Relaxed crystal structures

Zn2P2S6 (C2/m), relaxed in optB86b-vdW:
{"group": "C2/m", "cell": {"a": 5.962, "b": 10.325, "c": 6.739, "beta": 107.05}, "sites": [["Zn", "4g", 0, 0.3324, 0], ["P", "4i", 0.0571, 0, 0.1716], ["S", "4i", 0.7496, 0, 0.249], ["S", "8j", 0.2492, 0.1663, 0.2508]]}

AuPS4 (C2), relaxed in optB86b-vdW:
{"group": "C2", "cell": {"a": 4.351, "b": 11.715, "c": 5.661, "beta": 88.82}, "sites": [["Au", "2a", 0, 0, 0], ["P", "2a", 0, 0.265, 0], ["S", "4c", 0.7723, 0.1506, 0.2215], ["S", "4c", 0.2403, 0.3617, 0.2388]]}

AuPS4 (I-4), relaxed in optB86b-vdW:
{"group": "I-4", "cell": {"a": 6.718, "c": 5.707}, "sites": [["Au", "2a", 0, 0, 0], ["P", "2c", 0, 0.5, 0.25], ["S", "8g", 0.166, 0.315, 0.0303]]}

LiGaP2S6 (P312), relaxed in optB86b-vdW:
{"group": "P312", "cell": {"a": 5.962, "c": 6.488}, "sites": [["Li", "1e", "2/3", "1/3", 0], ["Ga", "1c", "1/3", "2/3", 0], ["P", "2g", 0, 0, 0.1698], ["S", "6l", 0.3255, -0.0137, 0.249]]}

LiTlP2S6 (P312), relaxed in optB86b-vdW:
{"group": "P312", "cell": {"a": 6.162, "c": 6.537}, "sites": [["Li", "1e", "2/3", "1/3", 0], ["Tl", "1c", "1/3", "2/3", 0], ["P", "2g", 0, 0, 0.1726], ["S", "6l", 0.3279, 0.0186, 0.2587]]}

NaGaP2S6 (P312), relaxed in optB86b-vdW:
{"group": "P312", "cell": {"a": 6.117, "c": 6.656}, "sites": [["Na", "1e", "2/3", "1/3", 0], ["Ga", "1c", "1/3", "2/3", 0], ["P", "2g", 0, 0, 0.1675], ["S", "6l", 0.3019, -0.0394, 0.2497]]}
